Relaxed crystal structures

As (Im-3m), relaxed in r2SCAN+rVV10:
{"group": "Im-3m", "cell": {"a": 3.336}, "sites": [["As", "2a", 0, 0, 0]]}

As (P-3m1), relaxed in r2SCAN+rVV10:
{"group": "P-3m1", "cell": {"a": 3.721, "c": 8.327}, "sites": [["As", "1a", 0, 0, 0], ["As", "2d", "1/3", "2/3", 0.1949], ["As", "2d", "1/3", "2/3", 0.6142]]}

As (P-3m1), relaxed in r2SCAN+rVV10:
{"group": "P-3m1", "cell": {"a": 7.233, "c": 4.73}, "sites": [["As", "1b", 0, 0, 0.5], ["As", "6i", 0.1685, 0.337, 0.1377], ["As", "2d", "1/3", "2/3", 0.8204]]}

As (R3m), relaxed in r2SCAN+rVV10:
{"group": "R3m", "cell": {"a": 7.316, "c": 22.01}, "sites": [["As", "3a", 0, 0, 0.513], ["As", "9b", 0.5039, 0.4961, 0.9974], ["As", "9b", 0.5001, 0.4999, 0.5036], ["As", "3a", 0, 0, 0.2758], ["As", "3a", 0, 0, 0.7771], ["As", "9b", 0.8467, 0.1533, 0.9453], ["As", "9b", 0.5031, 0.4969, 0.7794]]}

As (R3), relaxed in r2SCAN+rVV10:
{"group": "R3", "cell": {"a": 9.708, "c": 10.706}, "sites": [["As", "9b", 0.2921, 0.8727, 0.014], ["As", "9b", 0.7165, 0.1399, 0], ["As", "9b", 0.2255, 0.0452, 0.8904], ["As", "9b", 0.5227, 0.8966, 0.8912], ["As", "3a", 0, 0, 0.5501]]}

As (P3m1), relaxed in r2SCAN+rVV10:
{"group": "P3m1", "cell": {"a": 10.637, "c": 4.363}, "sites": [["As", "6e", 0.3239, 0.0022, 0.65], ["As", "1b", "1/3", "2/3", 0.6615], ["As", "1c", "2/3", "1/3", 0.6613], ["As", "3d", 0.893, 0.107, 0.3255], ["As", "3d", 0.2223, 0.7777, 0.3447], ["As", "3d", 0.5555, 0.4445, 0.3519]]}

As (P-3m1), relaxed in r2SCAN+rVV10:
{"group": "P-3m1", "cell": {"a": 10.812, "c": 4.717}, "sites": [["As", "1b", 0, 0, 0.5], ["As", "6i", 0.1116, 0.2232, 0.1409], ["As", "6i", 0.4425, 0.885, 0.1333], ["As", "6i", 0.7738, 0.5476, 0.1653]]}
